Relaxed crystal structures

NaBe2B (Fm-3m), relaxed in r2SCAN:
{"group": "Fm-3m", "cell": {"a": 5.367}, "sites": [["B", "4a", 0, 0, 0], ["Na", "4b", 0.5, 0.5, 0.5], ["Be", "8c", 0.25, 0.25, 0.25]]}
